Relaxed structures from a DFT study of interstitial Mg in HfZrO4 (P21)

They can include metastable forms and reference structures, such as a clean host or a free molecule. Learned potentials proposed many of the starting structures, and made any amorphous part.

A periodic cell (Hf16MgO64Zr16, charge +1, atomic moments summing to 0.7 μB), relaxed in r2SCAN:
97
Lattice="-0.0046 0 10.5321 10.0993 0 5.2652 -0.0023 10.1551 5.266" pbc="T T T"
O 2.25 0.86 1.784
Zr 1.18 2.572 2.444
Zr 3.873 0.053 2.76
O 2.87 3.144 3.393
O 0.205 1.284 3.821
O 5.235 1.251 3.833
O 0.158 6.355 3.832
O 0.179 3.822 4.044
O 2.867 0.703 4.538
O 7.924 0.755 4.529
O 2.688 6.042 4.623
Hf 3.867 2.523 5.141
Hf 6.26 0.003 5.382
Hf 1.115 5.106 5.452
O 2.2 3.343 5.975
O 7.329 3.288 6.005
O 2.219 8.426 5.992
O 4.906 1.256 6.432
O 4.822 6.352 6.445
O 9.924 1.289 6.454
O 4.954 3.795 6.793
O 2.193 0.744 7.123
O 7.251 0.722 7.139
O 2.111 5.788 7.214
O 7.219 5.83 7.188
Zr 6.313 2.483 7.7
Zr 1.179 2.55 7.693
Zr 1.199 7.628 7.722
Zr 6.221 7.64 7.719
Zr 3.889 -0.001 7.975
Zr 8.941 0 8.046
Zr 3.841 5.067 8.02
Zr 8.917 5.116 8.051
O 2.879 3.17 8.558
O 7.944 8.348 8.591
O 2.888 8.393 8.574
O 7.851 3.361 8.684
O 5.18 6.375 9.027
O 0.201 1.266 9.103
O 5.219 1.318 9.087
O 0.145 6.371 9.12
O 0.194 3.819 9.308
O 0.188 8.898 9.311
O 5.283 8.916 9.273
O 2.832 0.627 9.741
O 4.923 3.963 9.657
O 7.896 0.791 9.766
O 2.747 5.905 9.794
O 7.92 5.879 9.807
Hf 3.773 2.31 10.318
Hf 3.918 7.722 10.287
Hf 8.939 7.654 10.331
Hf 8.944 2.546 10.355
Hf 6.264 0.019 10.685
Hf 0.995 5.136 10.655
Hf 6.366 5.053 10.71
Hf 1.191 10.137 10.686
O 7.271 3.286 11.245
O 2.293 3.423 11.167
Mg 3.647 4.939 11.16
O 2.227 8.361 11.22
O 7.27 8.38 11.224
O 4.924 6.394 11.556
O 4.903 1.294 11.703
O 9.917 1.267 11.688
O 9.883 6.38 11.721
O 9.891 3.821 11.912
O 4.883 8.894 11.873
O 9.937 8.907 11.916
O 4.926 3.902 12.181
O 7.245 0.717 12.42
O 2.23 5.717 12.424
O 7.214 5.811 12.459
Zr 6.239 2.56 13.035
Zr 1.265 7.582 13.002
Zr 6.22 7.62 12.968
Zr 8.899 5.095 13.322
Zr 3.849 4.962 13.799
O 2.948 8.335 13.829
O 7.965 3.266 13.871
O 7.931 8.334 13.854
O 5.269 6.358 14.465
O 5.276 8.93 14.549
O 0.22 8.881 14.574
O 5.365 3.701 14.728
O 7.919 5.814 15.112
Hf 8.928 2.527 15.591
Hf 8.906 7.647 15.612
Hf 3.892 7.699 15.634
Hf 1.134 10.141 15.946
Hf 6.25 5.085 16.017
O 7.257 8.393 16.478
O 9.881 6.379 17.002
O 9.932 3.833 17.173
O 4.873 8.919 17.165
O 9.96 8.877 17.192
Zr 8.938 10.149 18.546

A periodic cell (Hf16MgO64Zr16, charge +2), relaxed in HSE06:
97
Lattice="-0.0046 0 10.5321 10.0993 0 5.2652 -0.0023 10.1551 5.266" pbc="T T T"
O 2.292 0.899 1.75
Zr 1.212 2.59 2.454
Zr 3.884 0.049 2.749
O 2.849 3.287 3.415
O 0.209 1.295 3.806
O 5.225 1.291 3.816
O 0.223 6.35 3.835
O 0.162 3.821 4.044
O 2.857 0.733 4.49
O 2.838 5.889 4.655
Hf 3.837 2.482 5.154
Hf 1.137 5.09 5.452
O 2.203 3.328 5.984
O 7.295 3.276 5.998
O 2.206 8.39 5.986
O 4.904 1.232 6.424
O 9.933 1.289 6.464
O 4.853 6.349 6.476
O 4.954 3.784 6.848
O 7.266 0.72 7.13
O 2.211 0.751 7.109
O 2.14 5.794 7.216
O 7.249 5.844 7.208
Zr 1.171 2.541 7.696
Zr 6.314 2.458 7.702
Zr 1.208 7.614 7.726
Zr 6.231 7.634 7.729
Zr 8.956 0.009 8.04
Zr 3.85 5.057 8.036
Zr 8.932 5.111 8.071
O 2.844 3.182 8.568
O 2.877 8.412 8.577
O 7.938 8.357 8.593
O 7.824 3.374 8.676
O 0.192 1.268 9.092
O 5.188 1.305 9.054
O 0.14 6.375 9.111
O 5.2 6.371 9.074
O 0.161 3.817 9.3
O 0.184 8.902 9.295
O 5.267 8.925 9.261
O 2.826 0.564 9.706
O 7.897 0.798 9.743
O 4.896 3.952 9.688
O 2.74 5.91 9.778
O 7.957 5.86 9.816
Hf 3.728 2.248 10.301
Hf 8.933 2.547 10.35
Hf 8.949 7.644 10.335
Hf 3.907 7.711 10.293
Hf 0.985 5.13 10.648
Hf 6.269 10.15 10.642
Hf 6.271 0.014 10.675
Hf 6.372 5.062 10.719
Hf 1.182 10.15 10.671
Mg 3.651 4.869 11.062
O 2.273 3.409 11.168
O 2.227 8.378 11.232
O 7.267 8.364 11.221
O 7.253 3.291 11.252
O 4.915 1.297 11.694
O 9.921 1.27 11.694
O 4.852 6.347 11.655
O 9.903 6.371 11.736
O 9.898 3.821 11.928
O 4.898 8.873 11.875
O 9.942 8.902 11.92
O 4.932 3.919 12.226
O 7.256 0.748 12.414
O 2.271 5.714 12.402
O 7.227 5.839 12.456
Zr 6.238 2.556 13.029
Zr 1.234 7.61 12.976
Zr 6.247 7.639 12.974
Zr 3.875 10.107 13.223
Zr 8.9 5.098 13.323
Zr 3.892 5.097 13.662
O 2.945 8.256 13.824
O 7.895 3.309 13.893
O 7.922 8.361 13.862
O 5.294 6.383 14.449
O 0.218 8.881 14.546
O 5.262 8.93 14.541
O 5.179 3.816 14.796
O 7.923 0.756 15.04
O 7.935 5.816 15.114
Hf 8.919 2.523 15.598
Hf 8.902 7.652 15.613
Hf 3.91 7.692 15.655
Hf 1.123 10.128 15.95
Hf 6.278 5.086 16.04
O 7.246 8.391 16.495
O 9.904 6.384 17.023
O 9.936 3.831 17.196
O 4.876 8.916 17.176
O 9.953 8.89 17.184
Zr 8.926 10.151 18.544

A periodic cell (Hf16MgO64Zr16, charge +1, net moment 1 μB), relaxed in HSE06:
97
Lattice="-0.0046 0 10.5321 10.0993 0 5.2652 -0.0023 10.1551 5.266" pbc="T T T"
O 2.204 0.813 2.07
Zr 1.141 2.642 2.478
Zr 3.903 0.019 2.844
O 2.85 3.268 3.365
O 0.174 1.281 3.838
O 0.104 6.388 3.832
O 5.23 1.299 3.853
O 0.163 3.856 4.009
O 2.892 0.715 4.617
O 7.884 0.759 4.551
Hf 3.829 2.543 5.082
Hf 6.237 0.022 5.444
Hf 1.122 5.142 5.388
O 7.21 3.276 5.946
O 2.173 3.368 5.936
O 2.245 8.384 6.103
O 4.808 6.372 6.434
O 4.891 1.303 6.471
O 9.844 1.288 6.521
O 4.85 3.831 6.65
O 2.152 5.795 7.131
O 7.219 5.865 7.107
O 7.194 0.734 7.222
O 2.278 0.835 7.164
Zr 1.129 2.637 7.655
Zr 6.241 2.589 7.709
Zr 6.209 7.622 7.731
Zr 1.222 7.548 7.837
Zr 4.044 0.066 8.033
Zr 3.84 5.078 8.038
Zr 8.887 5.126 8.024
Zr 8.862 0.011 8.146
O 2.824 3.292 8.593
O 7.902 3.317 8.592
O 7.898 8.344 8.635
O 2.861 8.392 8.655
O 0.134 1.282 8.977
O 5.219 1.316 9.149
O 0.108 6.304 9.079
O 5.197 6.349 9.064
O 0.129 3.787 9.232
O 5.188 3.82 9.277
O 5.259 8.896 9.332
O 0.088 8.853 9.544
O 2.728 0.701 9.813
O 7.868 0.791 9.836
O 2.79 5.849 9.765
O 7.856 5.847 9.774
Hf 3.796 2.535 10.346
Hf 8.918 2.558 10.338
Hf 3.885 7.611 10.353
Hf 8.903 7.631 10.385
Hf 1.109 5.01 10.598
Hf 6.202 5.056 10.638
Hf 6.206 0.045 10.724
Hf 1.185 10.111 10.723
O 2.059 3.14 11.149
O 7.214 3.292 11.22
O 2.237 8.265 11.249
O 7.274 8.413 11.283
O 4.8 1.273 11.734
O 9.929 1.295 11.667
O 4.874 6.335 11.682
O 9.891 6.379 11.723
O 4.805 3.806 11.874
O 9.864 3.852 11.869
O 4.886 8.894 11.951
O 10.005 8.891 12.225
O 7.164 0.795 12.446
O 2.064 5.388 12.374
O 7.185 5.808 12.414
O 0.197 9.052 12.376
Zr 6.169 2.589 12.968
Zr 1.494 7.22 13.001
Zr 6.221 7.605 12.987
Zr 3.876 5.101 13.289
Zr 8.847 5.069 13.271
Mg 1.364 9.942 13.732
O 7.866 3.279 13.855
O 7.864 8.33 13.913
O 2.791 8.586 13.903
O 5.216 6.387 14.408
O 5.19 3.84 14.558
O 5.232 8.926 14.589
O 2.661 6.06 14.908
O 0.091 9.033 14.934
O 7.849 5.798 15.042
Hf 8.89 2.529 15.59
Hf 8.83 7.516 15.621
Hf 3.847 7.681 15.605
Hf 6.157 5.078 15.938
Hf 1.175 10.151 16.343
O 7.365 8.499 16.602
O 9.948 6.389 16.969
O 9.822 3.835 17.134
O 4.902 8.899 17.215
Zr 8.762 10.123 18.584

A periodic cell (Hf16MgO64Zr16), relaxed in HSE06:
97
Lattice="-0.0046 0 10.5321 10.0993 0 5.2652 -0.0023 10.1551 5.266" pbc="T T T"
O 2.171 0.749 1.972
Zr 1.146 2.592 2.485
Zr 3.923 0.031 2.796
O 2.86 3.293 3.349
O 0.179 1.271 3.83
O 5.262 1.311 3.853
O 0.208 6.326 3.899
O 0.18 3.793 4.079
O 7.884 0.657 4.45
O 2.828 5.865 4.529
O 2.898 0.785 4.552
Hf 3.888 2.58 5.094
Hf 1.224 0.028 5.302
Hf 6.195 0.022 5.439
Hf 1.164 5.097 5.428
O 7.227 3.229 5.943
O 2.218 3.337 5.979
O 2.16 8.33 5.99
O 0.008 1.346 6.422
O 4.844 1.303 6.485
O 9.85 1.275 6.513
O 4.829 6.376 6.464
O 4.868 3.833 6.676
O 2.22 0.739 7.197
O 7.191 0.717 7.171
O 7.16 5.71 7.199
O 2.158 5.776 7.206
Zr 6.246 2.574 7.718
Zr 1.181 2.728 7.713
Zr 1.196 7.616 7.759
Zr 6.157 7.643 7.752
Mg 0.643 0.073 8.019
Zr 3.924 0.028 8.082
Zr 8.882 0.023 8.069
Zr 3.883 5.101 8.075
Zr 8.854 5.097 8.112
O 7.938 3.231 8.605
O 2.888 3.287 8.621
O 7.994 7.793 8.636
O 2.857 8.378 8.618
O 5.247 1.304 9.139
O 0.164 6.384 9.148
O 5.21 6.359 9.166
O 0.428 1.442 9.284
O 5.229 3.828 9.321
O 0.143 3.881 9.299
O 0.175 8.908 9.331
O 5.165 8.895 9.371
O 7.901 0.74 9.8
O 2.827 5.824 9.82
O 2.908 0.669 9.862
O 7.98 5.666 9.944
Hf 8.897 2.523 10.407
Hf 3.845 2.554 10.366
Hf 3.838 7.615 10.389
Hf 8.953 7.584 10.427
Hf 6.165 0.058 10.707
Hf 1.139 5.074 10.696
Hf 6.205 5.107 10.701
Hf 1.184 0.03 10.839
O 2.154 3.268 11.23
O 7.216 3.348 11.228
O 2.167 8.352 11.232
O 7.244 8.363 11.223
O 4.813 1.311 11.77
O 4.826 6.381 11.779
O 9.918 6.359 11.786
O 4.835 3.849 11.931
O 9.879 3.866 11.946
O 4.87 8.913 11.957
O 9.931 8.896 11.995
O 7.244 1.013 12.245
O 2.158 5.762 12.439
O 7.18 5.827 12.486
Zr 6.22 2.631 12.969
Zr 1.194 7.486 13.005
Zr 6.226 7.645 13.004
Zr 3.88 5.105 13.351
Zr 8.877 5.136 13.354
O 7.897 3.329 13.9
O 7.919 8.34 13.898
O 2.818 8.387 13.854
O 5.217 6.383 14.402
O 5.208 3.857 14.586
O 0.146 8.928 14.628
O 5.245 8.901 14.573
O 7.884 5.889 15.12
Hf 8.928 2.503 15.575
Hf 3.849 7.652 15.616
Hf 8.948 7.655 15.647
Hf 6.223 5.089 15.978
O 7.359 8.521 16.609
O 9.886 6.354 17.025
O 4.782 8.921 17.131
O 9.887 3.826 17.204
O 9.969 8.917 17.272
Zr 8.181 9.695 18.468

A periodic cell (Hf16MgO64Zr16, charge +1, net moment 1 μB), relaxed in HSE06:
97
Lattice="-0.0046 0 10.5321 10.0993 0 5.2652 -0.0023 10.1551 5.266" pbc="T T T"
O 2.253 0.86 1.794
Zr 1.178 2.561 2.441
Zr 3.871 0.05 2.759
O 2.857 3.141 3.396
O 0.2 1.283 3.806
O 5.23 1.252 3.818
O 0.155 6.355 3.821
O 0.173 3.818 4.036
O 2.879 0.691 4.536
O 2.69 6.042 4.61
Hf 3.863 2.51 5.15
Hf 6.262 -0.001 5.38
Hf 1.118 5.101 5.454
O 2.194 3.341 5.985
O 7.322 3.287 6.011
O 2.211 8.42 5.997
O 4.918 1.253 6.442
O 4.83 6.35 6.446
O 9.932 1.287 6.456
O 4.957 3.797 6.809
O 7.271 0.735 7.136
O 2.213 0.757 7.123
O 2.129 5.806 7.216
O 7.234 5.841 7.188
Zr 1.181 2.545 7.694
Zr 6.317 2.479 7.692
Zr 1.196 7.629 7.719
Zr 6.219 7.636 7.714
Zr 3.843 5.069 8.028
Zr 8.919 5.109 8.053
O 2.86 3.191 8.564
O 2.869 8.402 8.571
O 7.924 8.364 8.591
O 7.834 3.369 8.684
O 5.171 6.385 9.008
O 0.198 1.266 9.089
O 5.222 1.32 9.074
O 0.147 6.373 9.109
O 0.186 3.817 9.302
O 0.178 8.897 9.302
O 5.273 8.917 9.262
O 4.932 3.968 9.641
O 2.844 0.634 9.738
O 7.908 0.779 9.76
O 2.76 5.897 9.794
O 7.928 5.875 9.796
Hf 3.782 2.328 10.319
Hf 3.912 7.723 10.284
Hf 8.935 7.652 10.328
Hf 8.946 2.537 10.354
Hf 6.264 0.015 10.682
Hf 6.375 5.048 10.708
Hf 0.998 5.135 10.657
Hf 1.194 10.131 10.686
O 2.294 3.43 11.187
Mg 3.648 4.958 11.184
O 2.214 8.352 11.227
O 7.263 8.381 11.232
O 7.266 3.276 11.253
O 4.946 6.399 11.546
O 4.907 1.292 11.709
O 9.929 1.264 11.696
O 9.89 6.378 11.73
O 9.894 3.818 11.927
O 4.883 8.892 11.885
O 9.937 8.906 11.923
O 4.934 3.901 12.183
O 7.261 0.727 12.417
O 2.233 5.734 12.43
O 7.234 5.822 12.459
Zr 6.24 2.553 13.034
Zr 1.26 7.576 12.998
Zr 6.218 7.612 12.964
Zr 3.889 10.15 13.247
Zr 8.904 5.09 13.326
Zr 8.94 10.148 13.31
Zr 3.848 4.943 13.811
O 2.922 8.354 13.828
O 7.947 3.279 13.87
O 7.913 8.344 13.852
O 5.261 6.352 14.447
O 5.265 8.926 14.538
O 0.209 8.881 14.566
O 5.359 3.691 14.721
O 7.924 0.754 15.049
O 7.928 5.808 15.104
Hf 8.925 2.525 15.587
Hf 8.901 7.645 15.611
Hf 3.889 7.696 15.631
Hf 1.14 10.139 15.943
Hf 6.253 5.083 16.018
O 7.243 8.385 16.483
O 9.883 6.376 17.01
O 9.935 3.829 17.185
O 4.873 8.918 17.177
O 9.958 8.876 17.202
Zr 8.936 10.144 18.547

A periodic cell (Hf16MgO64Zr16, charge +2), relaxed in DD-RSH-CAM:
97
Lattice="-0.0046 0 10.5321 10.0993 0 5.2652 -0.0023 10.1551 5.266" pbc="T T T"
O 2.313 0.921 1.731
Zr 1.212 2.571 2.454
Zr 3.875 0.036 2.737
O 2.817 3.3 3.438
O 0.188 1.283 3.781
O 5.202 1.287 3.787
O 0.206 6.338 3.817
O 0.139 3.809 4.068
O 2.831 0.747 4.463
O 2.815 5.91 4.645
Hf 3.822 2.455 5.158
Hf 1.141 5.074 5.456
O 2.223 3.344 6.006
O 7.32 3.297 6.014
O 2.228 8.411 6.004
O 4.927 1.224 6.403
O 9.95 1.275 6.439
O 4.873 6.344 6.455
O 4.98 3.781 6.886
O 7.295 0.735 7.102
O 2.24 0.78 7.077
O 2.166 5.817 7.207
O 7.276 5.87 7.185
Zr 6.332 2.442 7.697
Zr 1.177 2.524 7.699
Zr 1.211 7.6 7.727
Zr 6.232 7.622 7.729
Zr 3.855 5.047 8.042
Zr 8.93 5.094 8.068
O 2.818 3.214 8.586
O 2.855 8.425 8.596
O 7.913 8.383 8.611
O 7.797 3.396 8.694
O 5.166 1.316 9.028
O 5.183 6.377 9.04
O 0.169 1.256 9.064
O 0.139 6.354 9.099
O 0.138 3.805 9.323
O 0.165 8.889 9.314
O 5.246 8.922 9.272
O 2.8 0.594 9.681
O 7.873 0.818 9.718
O 4.871 3.973 9.726
O 2.751 5.903 9.792
O 7.937 5.88 9.793
Hf 3.724 2.251 10.299
Hf 8.944 7.629 10.338
Hf 3.906 7.696 10.299
Hf 8.925 2.532 10.354
Hf 1.002 5.109 10.65
Hf 6.275 10.131 10.633
Hf 6.274 0.007 10.668
Hf 6.376 5.058 10.714
Hf 1.186 10.129 10.668
Mg 3.661 4.883 11.08
O 2.302 3.43 11.187
O 2.247 8.396 11.249
O 7.285 8.383 11.239
O 7.272 3.312 11.274
O 4.878 6.342 11.619
O 4.927 1.294 11.671
O 9.939 1.258 11.67
O 9.921 6.362 11.722
O 4.91 8.865 11.893
O 9.959 8.892 11.939
O 9.916 3.808 11.954
O 4.941 3.932 12.248
O 7.278 0.772 12.391
O 2.299 5.736 12.405
O 7.254 5.859 12.436
Zr 6.239 2.544 13.023
Zr 1.241 7.589 12.982
Zr 6.247 7.623 12.975
Zr 3.871 10.103 13.223
Zr 8.897 5.077 13.325
Zr 8.951 10.144 13.301
Zr 3.876 5.079 13.681
O 2.919 8.291 13.841
O 7.863 3.329 13.912
O 7.9 8.379 13.878
O 5.275 6.379 14.426
O 0.2 8.87 14.568
O 5.245 8.931 14.556
O 5.145 3.813 14.832
O 7.897 0.776 15.015
O 7.914 5.836 15.095
Hf 8.914 2.504 15.596
Hf 8.9 7.634 15.617
Hf 3.907 7.681 15.652
Hf 1.131 10.114 15.941
Hf 6.28 5.075 16.042
O 7.269 8.416 16.511
O 9.925 6.372 17.002
O 9.96 3.822 17.218
O 4.89 8.908 17.187
O 9.972 8.878 17.209
Zr 8.921 10.135 18.539

A periodic cell (Hf16MgO64Zr16, charge +1, net moment 1 μB), relaxed in DD-RSH-CAM:
97
Lattice="-0.0046 0 10.5321 10.0993 0 5.2652 -0.0023 10.1551 5.266" pbc="T T T"
O 2.223 0.831 2.057
Zr 1.141 2.633 2.48
Zr 3.897 0.004 2.843
O 2.824 3.295 3.382
O 0.153 1.278 3.812
O 5.211 1.29 3.835
O 0.096 6.382 3.811
O 0.148 3.847 4.02
O 7.862 0.778 4.533
O 2.871 0.732 4.608
Hf 3.822 2.531 5.082
Hf 6.243 0.006 5.446
Hf 1.131 5.128 5.38
O 7.226 3.291 5.963
O 2.189 3.376 5.957
O 2.273 8.392 6.123
O 4.829 6.361 6.415
O 4.897 1.287 6.459
O 9.861 1.284 6.502
O 4.868 3.821 6.671
O 2.177 5.811 7.11
O 7.247 5.891 7.083
O 2.273 0.828 7.179
O 7.216 0.756 7.205
Zr 1.127 2.626 7.66
Zr 6.243 2.572 7.714
Zr 6.217 7.607 7.735
Zr 1.236 7.524 7.84
Zr 4.034 0.047 8.03
Zr 3.836 5.06 8.034
Zr 8.886 5.116 8.018
Zr 8.858 0.001 8.144
O 2.799 3.314 8.608
O 7.877 3.344 8.606
O 2.838 8.413 8.677
O 7.877 8.369 8.652
O 0.112 1.282 8.947
O 5.182 6.34 9.041
O 5.198 1.304 9.125
O 0.091 6.296 9.061
O 0.114 3.778 9.247
O 5.168 3.81 9.299
O 5.24 8.887 9.352
O 0.069 8.852 9.572
O 2.769 5.875 9.738
O 2.703 0.718 9.811
O 7.848 0.81 9.815
O 7.837 5.867 9.75
Hf 3.79 2.519 10.35
Hf 8.915 2.547 10.337
Hf 3.879 7.596 10.353
Hf 8.899 7.617 10.378
Hf 1.118 5.003 10.597
Hf 6.209 5.041 10.634
Hf 6.213 0.029 10.723
Hf 1.186 10.1 10.727
O 2.077 3.161 11.166
O 7.236 3.313 11.238
O 2.257 8.289 11.266
O 7.299 8.429 11.299
O 9.95 1.301 11.639
O 4.818 1.262 11.716
O 4.892 6.326 11.664
O 9.913 6.375 11.7
O 4.825 3.797 11.896
O 9.882 3.849 11.884
O 4.908 8.884 11.973
O 2.087 5.419 12.348
O 10.037 8.89 12.258
O 7.186 0.815 12.427
O 7.213 5.834 12.391
O 0.206 9.067 12.398
Zr 6.174 2.574 12.973
Zr 1.494 7.226 12.998
Zr 6.23 7.589 12.989
Zr 3.871 5.092 13.284
Zr 8.843 5.054 13.265
Mg 1.353 9.949 13.742
O 7.846 3.3 13.869
O 7.841 8.354 13.929
O 2.767 8.597 13.918
O 5.209 6.374 14.389
O 5.174 3.83 14.575
O 5.208 8.918 14.608
O 2.645 6.074 14.892
O 7.828 5.81 15.016
O 0.078 9.045 14.953
Hf 8.886 2.519 15.594
Hf 8.818 7.501 15.619
Hf 3.846 7.66 15.606
Hf 6.165 5.061 15.933
Hf 1.185 10.131 16.356
O 7.387 8.515 16.62
O 9.962 6.389 16.947
O 9.84 3.833 17.152
O 4.923 8.89 17.239
Zr 8.756 10.12 18.583

A periodic cell (Hf16MgO64Zr16), relaxed in DD-RSH-CAM:
97
Lattice="-0.0046 0 10.5321 10.0993 0 5.2652 -0.0023 10.1551 5.266" pbc="T T T"
O 2.185 0.77 1.96
Zr 1.15 2.581 2.493
Zr 3.914 0.021 2.792
O 2.84 3.318 3.366
O 0.164 1.259 3.811
O 5.241 1.306 3.837
O 0.197 6.315 3.877
O 0.167 3.783 4.098
O 2.878 0.803 4.541
O 2.814 5.877 4.515
Hf 3.883 2.57 5.096
Hf 1.224 0.012 5.3
Hf 6.193 0.008 5.444
Hf 1.169 5.086 5.426
O 7.247 3.248 5.959
O 2.235 3.346 6.003
O 2.175 8.348 6.004
O 0.019 1.34 6.403
O 4.849 6.366 6.447
O 4.85 1.296 6.473
O 9.861 1.269 6.498
O 4.888 3.823 6.698
O 2.214 0.736 7.211
O 7.208 0.742 7.154
O 7.191 5.741 7.181
O 2.183 5.803 7.19
Zr 6.251 2.56 7.724
Zr 1.18 2.712 7.723
Zr 1.202 7.606 7.759
Zr 6.159 7.632 7.754
Mg 0.64 0.061 8.019
Zr 3.915 0.014 8.079
Zr 8.877 0.012 8.063
Zr 3.882 5.09 8.069
Zr 8.851 5.085 8.109
O 2.866 3.308 8.635
O 7.918 3.253 8.618
O 2.833 8.407 8.634
O 7.973 7.828 8.653
O 5.233 1.294 9.121
O 5.196 6.348 9.146
O 0.146 6.377 9.124
O 0.412 1.432 9.265
O 5.212 3.819 9.343
O 0.125 3.875 9.317
O 0.155 8.899 9.349
O 5.149 8.889 9.382
O 7.883 0.76 9.778
O 2.809 5.842 9.799
O 2.901 0.685 9.855
O 7.968 5.681 9.926
Hf 3.839 2.539 10.368
Hf 8.893 2.508 10.407
Hf 3.832 7.6 10.385
Hf 8.948 7.578 10.421
Hf 6.166 0.049 10.697
Hf 1.148 5.06 10.695
Hf 6.214 5.092 10.7
Hf 1.189 0.02 10.835
O 2.172 3.283 11.246
O 2.187 8.369 11.244
O 7.261 8.385 11.239
O 7.239 3.363 11.252
O 4.83 1.304 11.758
O 4.846 6.371 11.757
O 9.938 6.354 11.763
O 4.853 3.84 11.956
O 9.898 3.861 11.969
O 4.885 8.904 11.975
O 9.945 8.888 12.013
O 7.257 1.026 12.228
O 2.186 5.787 12.418
O 7.206 5.857 12.468
Zr 6.223 2.621 12.978
Zr 1.202 7.474 13.005
Zr 6.229 7.634 13.008
Zr 3.878 5.096 13.348
Zr 8.876 5.126 13.344
O 7.879 3.345 13.91
O 2.804 8.403 13.863
O 7.894 8.366 13.911
O 5.202 6.376 14.379
O 5.193 3.852 14.605
O 0.143 8.931 14.643
O 5.224 8.894 14.589
O 7.854 0.679 14.964
O 7.869 5.901 15.1
Hf 8.923 2.49 15.574
Hf 3.843 7.637 15.623
Hf 8.94 7.64 15.646
Hf 6.233 5.079 15.982
O 7.369 8.538 16.621
O 9.91 6.35 17.003
O 4.793 8.91 17.147
O 9.909 3.822 17.231
O 9.985 8.905 17.292
Zr 8.183 9.706 18.466

A periodic cell (Hf16MgO64Zr16, charge +1, net moment 1 μB), relaxed in DD-RSH-CAM:
97
Lattice="-0.0046 0 10.5321 10.0993 0 5.2652 -0.0023 10.1551 5.266" pbc="T T T"
O 2.276 0.884 1.772
Zr 1.18 2.544 2.446
Zr 3.865 0.037 2.749
O 2.828 3.158 3.419
O 5.209 1.243 3.792
O 0.179 1.274 3.782
O 0.138 6.346 3.801
O 0.15 3.81 4.058
O 2.859 0.704 4.514
O 2.674 6.055 4.595
Hf 3.849 2.485 5.152
Hf 1.127 5.087 5.455
O 7.342 3.309 6.025
O 2.214 3.356 6.005
O 2.23 8.438 6.014
O 4.937 1.242 6.42
O 9.951 1.278 6.433
O 4.847 6.342 6.425
O 4.974 3.791 6.836
O 7.297 0.748 7.111
O 2.24 0.782 7.098
O 2.153 5.828 7.208
O 7.255 5.863 7.169
Zr 1.186 2.529 7.697
Zr 6.33 2.46 7.684
Zr 1.199 7.615 7.724
Zr 6.222 7.625 7.713
Zr 3.844 5.057 8.033
Zr 8.912 5.096 8.05
O 2.835 3.219 8.579
O 2.849 8.417 8.59
O 7.902 8.386 8.608
O 7.804 3.389 8.701
O 5.197 1.328 9.049
O 5.15 6.392 8.977
O 0.176 1.256 9.063
O 0.142 6.356 9.097
O 0.167 3.806 9.323
O 0.16 8.887 9.322
O 5.254 8.911 9.274
O 2.818 0.658 9.713
O 7.885 0.8 9.735
O 4.91 3.985 9.674
O 2.769 5.893 9.808
O 7.907 5.891 9.777
Hf 3.772 2.326 10.317
Hf 8.928 7.636 10.331
Hf 3.908 7.71 10.286
Hf 8.939 2.523 10.359
Hf 6.264 10.137 10.636
Hf 6.268 0.008 10.679
Hf 6.383 5.036 10.709
Hf 1.012 5.119 10.657
Hf 1.199 10.114 10.685
O 2.316 3.45 11.204
Mg 3.662 4.96 11.198
O 2.235 8.371 11.244
O 7.281 8.398 11.246
O 7.289 3.292 11.278
O 4.967 6.397 11.52
O 4.918 1.291 11.686
O 9.947 1.254 11.674
O 9.91 6.369 11.715
O 4.897 8.882 11.902
O 9.955 8.898 11.944
O 9.915 3.809 11.951
O 4.956 3.911 12.203
O 7.279 0.752 12.398
O 2.25 5.759 12.421
O 7.26 5.844 12.44
Zr 6.238 2.546 13.04
Zr 1.266 7.557 13.001
Zr 6.224 7.601 12.966
Zr 3.883 10.139 13.245
Zr 8.9 5.072 13.326
Zr 8.935 10.129 13.306
Zr 3.844 4.938 13.81
O 2.899 8.377 13.845
O 7.922 3.301 13.889
O 7.893 8.362 13.868
O 5.25 6.352 14.428
O 0.188 8.873 14.588
O 5.247 8.927 14.554
O 5.336 3.676 14.747
O 7.9 0.774 15.027
O 7.91 5.826 15.086
Hf 8.918 2.51 15.587
Hf 8.896 7.629 15.616
Hf 3.886 7.686 15.634
Hf 1.146 10.124 15.936
Hf 6.256 5.072 16.015
O 7.264 8.408 16.499
O 9.899 6.365 16.991
O 9.956 3.822 17.207
O 4.887 8.912 17.191
O 9.977 8.868 17.226
Zr 8.927 10.13 18.541
